Relaxed structures from a DFT study of an O vacancy holding one H in amorphous InGaZnO4 of low density (5.24 g/cm³)

They can include metastable forms and reference structures, such as a clean host or a free molecule. Learned potentials proposed many of the starting structures, and made any amorphous part.

A periodic cell (Ga24HIn24O95Zn24, charge -1), relaxed in r2SCAN:
168
Lattice="13.4749 0 0 0 13.4749 0 0 0 13.4749" pbc="T T T"
O 8.336 3.622 0.083
O 9.375 12.292 0.089
In 7.141 5.5 0.18
O 5.6 7.291 0.44
O 10.872 1.344 0.479
O 2.983 5.412 0.452
Zn 12.169 5.842 0.593
O 13.286 0.025 0.796
O 1.605 8.829 0.757
Zn 10.564 8.789 0.834
O 2.827 0.475 1.075
O 11.665 3.981 1.054
In 1.495 6.831 1.214
O 8.783 9.467 1.228
O 10.798 6.945 1.259
Zn 0.338 10.099 1.43
In 9.67 2.819 1.502
Zn 8.824 12.836 1.829
Ga 1.269 13.12 1.789
O 1.507 3.684 1.88
Zn 11.803 0.639 2.04
O 7.768 5.984 2.03
O 12.098 9.413 1.978
O 13.27 6.215 2.34
Zn 5.104 6.965 2.264
O 1.413 11.389 2.312
O 7.171 11.731 2.294
Zn 9.615 5.901 2.399
O 9.073 1.072 2.51
O 5.278 5.016 2.478
In 13.113 3.89 2.679
O 2.974 6.801 2.651
Ga 8.278 10.273 2.749
In 3.293 4.513 2.762
Ga 3.343 0.969 2.874
O 9.502 4.008 3.178
In 11.896 7.602 3.331
O 9.626 11.524 3.292
O 12.037 2.074 3.364
O 12.371 12.75 3.384
O 1.709 0.322 3.463
In 7.104 4.653 3.5
In 11.674 10.835 3.52
O 4.853 0.179 3.58
O 3.649 2.609 3.56
Ga 6.138 12.376 3.647
O 6.745 2.717 3.885
O 10.278 6.558 4.046
Zn 8.203 1.567 4.129
O 4.984 7.534 4.157
O 7.932 9.159 4.182
Ga 3.187 7.121 4.443
O 10.927 9.216 4.438
In 1.294 11.867 4.398
O 0.075 10.161 4.522
O 5.482 10.855 4.457
Zn 5.168 2.039 4.614
O 12.979 4.24 4.712
In 10.862 3.351 4.777
O 2.845 5.317 4.805
O 7.381 13.214 4.897
In 12.281 0.415 5.12
Zn 9.125 12.23 5.074
O 7.731 5.642 5.222
In 6.131 8.845 5.205
O 12.923 7.296 5.267
Ga 9.399 9.211 5.394
O 9.351 2.169 5.505
O 2.24 8.254 5.481
Ga 9.475 6.152 5.7
Ga 0.458 8.781 5.654
Ga 12.561 5.626 5.921
O 2.8 11.777 5.865
Ga 4.498 11.209 5.955
O 0.394 12.912 6.014
O 10.602 12.955 6.132
O 10.833 4.987 6.157
O 12.07 2.062 6.325
O 8.922 10.719 6.319
Zn 0.231 3.072 6.411
Ga 3.104 4.533 6.41
O 5.46 1.471 6.48
O 9.62 7.819 6.508
Ga 6.71 0.131 6.616
O 4.936 4.334 6.581
O 4.578 9.506 6.627
O 2.209 2.911 6.745
In 6.668 5.59 7.035
O 6.729 7.8 6.986
O 5.65 12.163 7.056
In 10.041 1.264 7.185
O -0.001 4.82 7.283
Zn 2.746 8.902 7.277
O 0.795 9.394 7.393
In 1.799 12.631 7.508
Ga 5.554 2.899 7.637
H 11.55 10.787 7.712
Zn 10.026 11.459 7.7
O 8.114 0.387 7.754
O 7.223 3.524 7.784
O 8.7 5.757 7.823
O 2.641 5.576 7.893
Zn 8.56 7.683 8.085
Zn 5.501 8.623 8.223
Ga 2.639 2.343 8.49
O 10.09 2.941 8.541
Ga 8.72 4.139 8.667
Ga 1.043 5.044 8.756
In 12.962 10.151 8.794
O 3.481 11.573 8.806
Ga 5.312 11.718 8.829
O 2.295 0.614 8.882
O 3.632 8.253 8.852
O 5.946 5.995 9.023
O 10.489 0.262 9.11
O 4.377 2.772 9.063
O 0.499 12.015 9.139
O 6.11 10.115 9.267
In 3.951 6.264 9.363
O 8.918 11.468 9.399
O 1.528 3.408 9.495
Ga 8.305 13.217 9.501
O 12.732 1.581 9.613
Zn 12.434 13.151 9.611
O 8.732 8.573 9.701
Ga 10.985 2.011 9.823
O 6.4 12.869 9.753
O 0.307 6.208 9.876
Ga 7.792 10.127 10.009
O 8.293 4.359 10.43
In 2.446 12.31 10.463
Zn 6.975 5.816 10.648
Zn 0.61 2.256 10.712
Zn 3.609 9.012 10.677
O 3.349 5.144 10.966
Zn 5.67 0.45 11.113
O 8.47 0.639 11.123
In 4.591 3.468 11.181
O 5.047 7.844 11.187
O 2.453 10.368 11.346
In 12.079 9.938 11.403
O 6.152 2.185 11.542
Ga 0.722 6.79 11.486
Zn 9.126 8.129 11.549
O 11.891 12.7 11.531
O 10.5 2.364 11.554
In 8.182 2.734 11.678
O 3.989 13.252 11.661
O 2.368 7.643 11.835
O 7.531 9.865 11.846
O 1.344 0.033 11.855
O 13.328 8.356 11.945
O 5.795 4.99 12.141
O 7.86 6.851 12.112
In 10.178 0.202 12.296
O 3.085 2.567 12.381
O 0.201 2.787 12.447
Zn 6.447 8.353 12.449
O 10.382 9.314 12.398
In 4.141 6.456 12.536
Ga 1.419 9.311 12.461
Ga 13.36 12.662 12.649
Ga 2.894 0.785 12.728
O 0.038 10.824 12.887
Zn 11.889 2.761 12.979
O 0.364 5.771 13.031
Zn 8.75 10.598 13.108
In 1.68 3.939 13.245

A periodic cell (Ga24HIn24O95Zn24, charge -1), relaxed in HSE06:
168
Lattice="13.4749 0 0 0 13.4749 0 0 0 13.4749" pbc="T T T"
O 8.38 3.645 0.083
In 7.188 5.496 0.141
O 9.37 12.309 0.086
O 2.987 5.42 0.401
O 5.607 7.266 0.422
O 10.917 1.359 0.487
Zn 12.148 5.942 0.503
O 1.618 8.802 0.73
Zn 10.563 8.851 0.826
O 11.615 4.107 0.934
O 13.312 13.396 0.875
O 2.841 0.448 1.115
In 1.512 6.808 1.18
O 8.791 9.521 1.232
O 10.789 7.01 1.251
Zn 0.366 10.076 1.409
In 9.738 2.838 1.524
Zn 8.767 12.869 1.807
Ga 1.325 13.049 1.831
O 1.487 3.758 1.874
O 7.737 5.983 2.007
O 12.105 9.473 1.977
Zn 11.902 0.684 2.068
Zn 5.124 6.927 2.247
O 13.253 6.275 2.284
O 7.149 11.735 2.316
O 8.834 1.155 2.371
Zn 9.594 5.924 2.361
O 1.415 11.331 2.384
O 5.262 4.99 2.529
In 13.061 4.022 2.583
O 2.956 6.765 2.634
In 3.281 4.509 2.793
Ga 8.284 10.303 2.759
Ga 3.351 0.949 2.905
O 11.871 2.32 3.085
O 9.433 4.027 3.181
In 11.877 7.637 3.291
O 9.611 11.573 3.318
O 1.744 0.252 3.507
In 7.124 4.645 3.485
In 11.667 10.873 3.507
O 12.296 12.826 3.514
O 4.877 0.2 3.593
O 3.617 2.599 3.567
Ga 6.134 12.377 3.676
O 10.286 6.573 3.998
Zn 8.151 1.577 4.083
O 6.739 2.798 4.135
O 4.957 7.584 4.113
O 7.922 9.169 4.169
Ga 3.177 7.139 4.408
O 10.896 9.241 4.372
O 5.487 10.86 4.49
In 1.333 11.826 4.466
O 13.001 4.255 4.643
O 0.029 10.198 4.587
Zn 5.124 2.054 4.653
In 10.886 3.295 4.72
O 2.868 5.339 4.809
O 7.363 13.211 4.941
Zn 9.085 12.197 5.127
O 7.732 5.664 5.202
O 12.892 7.303 5.227
In 6.129 8.832 5.187
In 12.243 0.204 5.385
O 9.479 1.967 5.385
O 2.209 8.257 5.446
Ga 9.398 9.178 5.366
Ga 9.484 6.136 5.631
Ga 0.427 8.774 5.661
Ga 12.541 5.617 5.849
O 2.835 11.779 5.918
Ga 4.519 11.183 5.998
O 10.821 4.943 6.068
O 0.435 12.805 6.12
O 12.132 2.035 6.214
Zn 0.271 3.096 6.294
O 8.921 10.655 6.327
O 10.535 12.879 6.312
Ga 3.115 4.56 6.411
O 5.406 1.47 6.532
O 9.652 7.783 6.466
Ga 6.667 0.146 6.643
O 4.937 4.376 6.631
O 4.574 9.47 6.62
O 2.238 2.934 6.732
In 6.698 5.596 7.017
O 6.748 7.801 6.952
O 5.648 12.157 7.099
In 9.934 1.264 7.212
O 13.464 4.829 7.212
Zn 2.739 8.819 7.262
O 0.781 9.322 7.415
In 1.873 12.621 7.586
Ga 5.553 2.922 7.652
H 11.563 10.697 7.709
Zn 10.012 11.384 7.729
O 8.046 0.43 7.805
O 7.233 3.521 7.756
O 8.708 5.749 7.831
O 2.62 5.617 7.869
Zn 8.602 7.676 8.052
Zn 5.518 8.601 8.211
Ga 2.646 2.364 8.483
O 10.085 2.947 8.508
Ga 8.709 4.139 8.67
Ga 1.008 5.079 8.688
O 3.65 8.204 8.837
In 12.983 10.159 8.792
O 2.305 0.646 8.902
O 3.507 11.61 8.872
Ga 5.34 11.718 8.874
O 5.965 6.023 8.998
O 10.432 0.292 9.144
O 4.375 2.807 9.076
O 0.521 12.009 9.175
In 3.971 6.211 9.328
O 6.122 10.099 9.257
O 1.516 3.455 9.436
O 8.92 11.468 9.402
Ga 8.339 13.226 9.538
O 12.699 1.604 9.6
O 8.759 8.585 9.665
Zn 12.477 13.177 9.684
Ga 10.948 2.015 9.818
O 6.437 12.829 9.824
O 0.26 6.176 9.861
Ga 7.8 10.12 9.998
O 8.271 4.321 10.425
In 2.476 12.283 10.54
Zn 6.976 5.805 10.636
Zn 0.531 2.412 10.658
Zn 3.612 8.966 10.656
O 3.396 5.122 10.944
Zn 5.716 0.406 11.194
O 8.48 0.647 11.169
In 4.604 3.442 11.213
O 5.062 7.831 11.191
Ga 0.732 6.77 11.449
In 12.1 9.902 11.388
O 2.48 10.336 11.355
O 10.495 2.386 11.544
Zn 9.139 8.137 11.514
O 6.155 2.167 11.574
O 11.908 12.757 11.573
In 8.175 2.734 11.714
O 4.011 13.24 11.719
O 2.372 7.618 11.791
O 7.553 9.85 11.831
O 13.34 8.331 11.925
O 1.383 13.429 11.942
O 5.818 4.972 12.137
O 7.882 6.849 12.089
In 10.191 0.235 12.338
O 3.101 2.556 12.425
O 0.21 2.795 12.439
Zn 6.457 8.342 12.448
Ga 1.432 9.275 12.439
O 10.398 9.32 12.376
In 4.166 6.439 12.51
Ga 13.363 12.632 12.69
Ga 2.905 0.774 12.766
Zn 11.871 2.823 12.948
O 0.036 10.792 12.876
O 0.376 5.775 13
Zn 8.747 10.619 13.094
In 1.69 3.934 13.249

A periodic cell (Ga24HIn24O95Zn24, charge +1), relaxed in r2SCAN:
168
Lattice="13.4749 0 0 0 13.4749 0 0 0 13.4749" pbc="T T T"
O 8.28 3.584 0.118
In 7.119 5.455 0.152
O 9.523 12.176 0.178
O 2.919 5.401 0.388
Zn 12.108 5.83 0.395
O 10.855 1.322 0.478
O 5.629 7.272 0.452
O 1.029 8.696 0.498
O 10.531 6.788 0.66
O 13.338 0.163 0.781
O 11.682 3.968 0.973
Zn 10.449 8.653 0.962
O 2.85 0.487 1.077
In 1.409 6.791 1.178
O 8.744 9.435 1.387
In 9.681 2.829 1.511
Zn 0.263 10.128 1.482
Ga 1.279 13.134 1.794
O 1.456 3.756 1.892
Zn 8.93 12.825 1.908
Zn 11.805 0.659 2.042
O 7.755 5.988 1.998
O 11.984 9.42 2.059
Zn 9.661 5.933 2.169
O 13.092 6.289 2.228
Zn 5.231 6.961 2.28
O 1.425 11.382 2.265
O 7.251 11.758 2.325
O 5.292 5.008 2.424
O 9.136 1.085 2.55
O 2.949 6.874 2.545
In 13.034 3.958 2.647
In 3.31 4.517 2.7
Ga 3.397 0.96 2.878
Ga 8.316 10.31 2.893
O 9.578 4.112 3.131
O 12.035 2.112 3.347
O 12.455 12.772 3.346
O 9.656 11.55 3.444
O 1.763 0.308 3.46
O 3.675 2.622 3.522
In 7.141 4.646 3.464
In 11.992 7.741 3.467
O 4.901 0.192 3.608
In 11.688 10.901 3.63
Ga 6.189 12.388 3.665
O 10.172 6.873 3.758
O 6.778 2.718 3.868
O 5.027 7.555 4.116
Zn 8.217 1.54 4.16
Ga 3.221 7.139 4.331
O 8.034 9.309 4.414
O 5.529 10.837 4.421
In 1.352 11.866 4.375
O 0.175 10.138 4.493
Zn 5.189 2.079 4.614
O 13.018 4.302 4.678
O 2.891 5.338 4.712
O 11.103 9.328 4.733
In 10.849 3.358 4.776
O 7.423 13.209 4.944
In 12.356 0.493 5.08
O 7.729 5.705 5.175
In 6.192 8.799 5.238
O 13.013 7.321 5.297
Zn 9.18 12.252 5.273
Ga 9.461 6.317 5.391
O 2.309 8.261 5.399
O 9.288 2.278 5.54
Ga 9.52 9.329 5.601
Ga 0.552 8.814 5.683
O 2.844 11.75 5.842
O 10.774 5.149 5.92
Ga 12.546 5.657 5.893
Ga 4.55 11.203 5.911
O 0.441 12.933 5.98
O 10.71 13.094 6.067
O 12.081 2.147 6.279
Zn 0.256 3.123 6.311
Ga 3.161 4.545 6.312
O 5.419 1.5 6.502
O 4.981 4.361 6.55
O 9.603 7.781 6.511
Ga 6.683 0.168 6.632
O 4.693 9.515 6.636
O 9.173 10.8 6.631
O 2.213 2.958 6.681
O 6.76 7.764 7.038
O 5.683 12.148 7.032
In 6.755 5.576 7.06
Zn 2.936 8.804 7.148
In 10 1.277 7.162
O 13.332 4.809 7.284
O 1.026 9.348 7.418
In 1.846 12.665 7.455
Ga 5.548 2.938 7.651
O 8.085 0.399 7.762
O 7.237 3.496 7.809
O 2.614 5.557 7.793
O 8.657 5.744 8.035
Zn 8.653 7.648 8.161
Zn 10.128 11.363 8.154
Zn 5.568 8.605 8.273
Ga 2.6 2.426 8.44
O 10.144 2.923 8.558
Ga 0.992 5.063 8.646
Ga 8.734 4.08 8.739
O 2.311 0.68 8.833
O 3.65 8.234 8.844
O 3.494 11.62 8.764
Ga 5.33 11.714 8.798
H 11.612 11.225 8.867
O 5.873 5.921 9.045
O 10.294 0.222 9.142
O 4.305 2.937 9.063
O 0.634 11.974 9.166
In 3.894 6.218 9.282
In 0.701 9.895 9.316
O 1.406 3.416 9.435
O 6.066 10.112 9.351
Zn 12.266 12.844 9.418
Ga 8.274 13.238 9.525
O 12.669 1.256 9.646
O 8.856 11.474 9.688
O 6.356 12.919 9.709
Ga 10.969 1.891 9.82
O 0.523 6.374 9.771
O 8.706 8.579 9.784
Ga 7.727 10.105 10.159
In 2.502 12.486 10.377
O 8.252 4.277 10.492
Zn 0.562 2.116 10.602
Zn 6.976 5.772 10.607
Zn 3.622 9.024 10.668
O 3.062 5.32 11.001
O 13.165 9.184 10.956
O 2.203 10.325 10.961
Zn 5.715 0.433 11.151
O 8.327 0.582 11.239
In 4.513 3.497 11.18
O 4.993 7.885 11.262
Ga 1.308 6.287 11.351
O 10.467 2.246 11.543
O 6.054 2.198 11.588
Zn 9.162 8.01 11.594
O 11.841 12.565 11.578
In 8.102 2.673 11.731
O 4.002 13.236 11.689
O 1.364 0.121 11.816
O 2.254 7.798 11.818
In 11.767 10.444 11.846
O 7.424 9.9 11.979
O 5.67 5.011 12.092
O 7.801 6.806 12.081
In 10.079 0.179 12.346
O 0.149 2.798 12.307
Ga 1.154 9.323 12.251
O 3.05 2.587 12.37
Zn 6.448 8.342 12.492
O 10.268 9.307 12.495
In 4.152 6.498 12.602
Ga 13.401 12.803 12.646
Ga 2.936 0.802 12.748
Zn 11.866 2.713 12.93
O 0.392 5.754 12.898
O 0.046 10.955 12.99
In 1.597 3.849 13.281
Zn 8.623 10.563 13.274

A periodic cell (Ga24HIn24O95Zn24, charge +1), relaxed in HSE06:
168
Lattice="13.4749 0 0 0 13.4749 0 0 0 13.4749" pbc="T T T"
O 8.314 3.581 0.081
In 7.166 5.46 0.115
O 9.487 12.198 0.165
O 2.902 5.446 0.365
Zn 12.096 5.83 0.384
O 5.646 7.236 0.449
O 10.888 1.309 0.51
O 1.035 8.674 0.456
O 10.515 6.777 0.664
O 13.405 0.103 0.787
O 11.724 3.963 0.94
Zn 10.442 8.641 0.966
O 2.895 0.441 1.068
In 1.384 6.785 1.171
O 8.748 9.445 1.397
In 9.678 2.816 1.496
Zn 0.275 10.089 1.464
Ga 1.351 13.054 1.781
O 1.437 3.809 1.9
Zn 8.884 12.843 1.895
Zn 11.928 0.663 2.033
O 7.774 5.829 1.987
O 11.993 9.41 2.07
Zn 9.68 5.878 2.184
O 13.075 6.304 2.225
Zn 5.068 6.999 2.239
O 1.439 11.319 2.293
O 7.232 11.747 2.339
O 8.951 1.135 2.466
O 5.177 5.063 2.503
In 12.998 3.962 2.637
O 2.894 6.899 2.561
In 3.24 4.502 2.781
Ga 3.417 0.939 2.864
Ga 8.317 10.319 2.897
O 9.792 4.08 3.099
O 1.806 0.25 3.438
O 12.101 2.077 3.362
O 9.654 11.566 3.434
O 12.467 12.746 3.372
O 3.655 2.6 3.519
In 6.975 4.721 3.51
In 11.972 7.735 3.466
O 4.932 0.211 3.595
In 11.68 10.893 3.62
O 10.145 6.893 3.743
Ga 6.197 12.391 3.685
O 6.751 2.801 3.966
Zn 8.188 1.598 4.144
O 4.981 7.606 4.099
Ga 3.19 7.163 4.343
O 8.008 9.326 4.415
O 5.515 10.859 4.445
In 1.339 11.858 4.394
Zn 5.17 2.058 4.624
O 0.144 10.166 4.557
O 13.023 4.312 4.66
O 2.873 5.364 4.747
O 11.074 9.326 4.7
In 10.89 3.339 4.784
O 7.423 13.226 4.957
In 12.357 0.481 5.088
O 7.724 5.704 5.183
In 6.165 8.814 5.228
O 12.987 7.33 5.293
Zn 9.188 12.259 5.271
Ga 9.461 6.311 5.366
O 2.277 8.264 5.42
O 9.335 2.239 5.509
Ga 9.505 9.32 5.584
Ga 0.525 8.815 5.707
O 10.775 5.149 5.9
Ga 12.541 5.658 5.879
Ga 4.542 11.212 5.938
O 2.836 11.752 5.861
O 0.475 12.985 5.975
O 10.72 13.093 6.083
O 12.1 2.142 6.268
Zn 0.271 3.131 6.291
Ga 3.155 4.573 6.344
O 5.425 1.515 6.525
O 9.603 7.772 6.488
Ga 6.687 0.179 6.643
O 4.973 4.406 6.585
O 4.678 9.519 6.636
O 9.194 10.792 6.614
O 2.234 2.973 6.689
O 6.755 7.772 7.006
O 5.677 12.169 7.043
In 6.769 5.604 7.076
In 9.999 1.272 7.157
Zn 2.919 8.803 7.167
O 13.345 4.814 7.257
In 1.866 12.707 7.447
O 0.995 9.3 7.454
Ga 5.551 2.966 7.65
O 8.086 0.413 7.774
O 7.235 3.528 7.803
O 2.594 5.568 7.822
O 8.656 5.751 8.068
Zn 10.14 11.359 8.14
Zn 8.699 7.652 8.155
Zn 5.573 8.603 8.263
Ga 2.622 2.435 8.444
O 10.135 2.91 8.556
Ga 0.967 5.056 8.647
Ga 8.738 4.076 8.733
O 2.359 0.687 8.822
O 3.674 8.202 8.836
O 3.524 11.63 8.779
Ga 5.356 11.713 8.808
H 11.645 11.206 8.868
O 5.88 5.967 9.047
O 10.314 0.222 9.125
O 4.318 2.965 9.075
O 0.65 12.012 9.133
In 3.902 6.196 9.281
In 0.641 9.951 9.301
O 6.111 10.112 9.32
O 1.414 3.414 9.42
Zn 12.284 12.873 9.411
Ga 8.294 13.236 9.529
O 12.668 1.285 9.649
O 8.879 11.477 9.679
O 6.387 12.901 9.731
Ga 10.962 1.886 9.82
O 0.427 6.284 9.815
O 8.749 8.595 9.771
Ga 7.753 10.107 10.148
In 2.519 12.48 10.37
O 8.251 4.244 10.485
Zn 0.539 2.174 10.599
Zn 6.993 5.751 10.595
Zn 3.564 8.998 10.646
O 13.119 9.216 10.921
O 2.158 10.332 10.929
O 3.07 5.32 10.995
Zn 5.729 0.402 11.175
O 8.372 0.594 11.232
In 4.527 3.475 11.202
Ga 1.295 6.268 11.347
O 4.954 7.91 11.304
O 6.062 2.178 11.59
O 10.5 2.228 11.552
Zn 9.174 8.018 11.579
O 11.847 12.563 11.595
In 8.098 2.657 11.728
O 2.202 7.806 11.743
O 4.006 13.233 11.686
O 1.39 0.075 11.824
In 11.749 10.454 11.844
O 7.445 9.885 11.964
O 5.681 4.995 12.088
O 7.805 6.809 12.064
Ga 1.118 9.313 12.211
O 0.197 2.765 12.342
In 10.099 0.192 12.372
O 3.075 2.588 12.409
Zn 6.436 8.345 12.486
O 10.273 9.315 12.503
In 4.168 6.478 12.587
Ga 13.422 12.773 12.642
Ga 2.941 0.794 12.744
Zn 11.891 2.707 12.927
O 0.392 5.739 12.898
O 0.031 10.928 12.981
In 1.614 3.861 13.297
Zn 8.619 10.562 13.282

A periodic cell (Ga24HIn24O95Zn24, charge +1), relaxed in r2SCAN:
168
Lattice="13.4749 0 0 0 13.4749 0 0 0 13.4749" pbc="T T T"
O 8.345 3.612 0.114
In 7.074 5.444 0.213
O 9.444 12.164 0.199
O 2.917 5.4 0.383
O 5.521 7.264 0.399
O 10.837 1.261 0.463
Zn 12.138 5.71 0.459
O 13.338 0.17 0.743
O 1.315 8.789 0.747
O 11.718 3.865 0.964
Zn 10.333 8.652 1.012
O 2.827 0.542 1.114
In 1.489 6.795 1.112
O 10.815 6.832 1.223
O 8.644 9.426 1.407
In 9.722 2.856 1.514
O 1.51 3.621 1.75
Ga 1.262 13.174 1.792
Zn 0.481 9.958 1.945
Zn 8.888 12.87 1.904
Zn 11.804 0.587 1.998
O 7.746 5.945 2.051
O 11.953 9.323 2.129
O 13.309 6.051 2.22
Zn 5.011 7.01 2.208
O 1.615 11.458 2.245
O 7.248 11.784 2.341
O 5.213 5.045 2.405
Zn 9.579 5.947 2.474
O 9.118 1.123 2.555
In 13.143 3.795 2.612
O 2.937 6.843 2.614
In 3.24 4.486 2.692
Ga 3.346 0.981 2.916
Ga 8.274 10.319 2.924
In 12.008 7.402 3.145
O 9.789 4.112 3.167
O 12.107 2.002 3.341
O 12.504 12.679 3.3
O 9.664 11.507 3.447
O 1.674 0.356 3.514
O 4.874 0.205 3.613
O 3.666 2.63 3.561
In 6.93 4.784 3.572
In 11.65 10.819 3.583
Ga 6.181 12.424 3.669
O 6.791 2.818 3.943
O 10.127 7.137 3.932
O 5.03 7.54 4.124
O 0.297 10.008 4.074
Zn 8.233 1.636 4.168
In 1.391 11.832 4.326
Ga 3.232 7.092 4.417
O 5.559 10.843 4.412
O 8.089 9.366 4.495
Zn 5.198 2.084 4.62
O 13.032 4.245 4.648
In 10.947 3.365 4.811
O 2.899 5.293 4.757
O 7.444 13.242 4.922
In 12.432 0.493 4.971
O 12.941 7.32 5.085
O 7.755 5.791 5.21
In 6.193 8.797 5.249
Zn 9.183 12.271 5.273
O 11.32 9.964 5.433
O 9.42 2.209 5.531
O 2.257 8.164 5.501
Ga 0.514 8.785 5.458
Ga 9.504 6.388 5.554
Ga 12.648 5.667 5.846
Ga 9.524 9.481 5.761
O 2.881 11.893 5.779
O 10.86 5.198 5.912
Ga 4.552 11.212 5.88
O 10.821 13.027 5.993
O 0.235 12.53 6.085
O 12.214 2.065 6.286
Zn 0.336 3.129 6.348
Ga 3.188 4.527 6.375
O 5.473 1.481 6.476
O 5.025 4.333 6.529
Ga 6.719 0.148 6.625
O 9.636 7.906 6.609
O 4.556 9.521 6.58
O 2.283 2.897 6.665
O 8.959 10.934 6.738
O 0.694 9.792 7.013
In 12.322 11.057 7.018
O 5.664 12.158 7.022
In 6.75 5.573 7.082
O 6.704 7.793 7.078
In 10.087 1.196 7.156
O 0.043 4.873 7.222
Zn 2.663 8.981 7.233
In 1.889 12.486 7.516
Ga 5.591 2.907 7.638
O 8.13 0.376 7.754
O 7.283 3.485 7.789
O 2.7 5.519 7.878
O 8.748 5.734 7.896
Zn 8.581 7.631 8.192
Zn 5.427 8.691 8.209
Zn 10.037 11.353 8.281
Ga 2.633 2.309 8.415
O 10.189 2.872 8.53
Ga 8.793 4.08 8.681
Ga 1.079 5.038 8.736
O 2.218 0.574 8.819
O 3.535 8.316 8.817
O 3.478 11.574 8.797
Ga 5.316 11.741 8.788
O 4.354 2.743 9.018
O 10.326 0.159 9.134
O 5.938 5.841 9.055
In 3.973 6.322 9.329
O 6.047 10.138 9.316
H 0.562 10.874 9.296
O 0.619 11.844 9.304
O 1.414 3.312 9.37
Zn 12.195 12.769 9.548
Ga 8.241 13.253 9.535
O 12.677 1.161 9.726
O 6.334 12.951 9.693
Ga 11.002 1.865 9.821
O 0.392 6.297 9.78
O 8.699 8.616 9.77
O 8.83 11.491 9.785
Ga 7.676 10.105 10.155
O 8.367 4.303 10.447
In 2.572 12.361 10.522
Zn 0.633 2.033 10.596
Zn 7.001 5.715 10.658
Zn 3.549 9.03 10.676
O 3.295 5.159 10.9
Zn 5.718 0.483 11.149
In 4.568 3.49 11.108
O 4.976 7.799 11.099
O 8.349 0.585 11.23
Ga 0.653 7.001 11.367
O 2.557 10.464 11.449
O 6.142 2.241 11.518
O 10.483 2.197 11.537
O 13.356 8.747 11.523
Zn 9.081 8.074 11.582
O 11.839 12.381 11.598
In 8.181 2.709 11.719
O 4.032 13.307 11.734
O 1.37 0.132 11.809
O 2.296 7.757 11.902
O 7.409 9.826 11.973
In 11.962 10.179 12.04
O 5.753 4.979 12.139
O 7.82 6.799 12.135
O 0.142 2.869 12.225
In 10.085 0.096 12.327
O 3.067 2.612 12.329
Zn 6.365 8.274 12.427
In 4.087 6.431 12.475
Ga 1.4 9.47 12.498
O 10.26 9.252 12.56
Ga 13.421 12.755 12.627
Ga 2.929 0.86 12.775
Zn 11.908 2.617 12.917
O 0.282 5.928 12.88
O 0.151 10.959 13.046
In 1.606 3.975 13.086
Zn 8.557 10.558 13.282
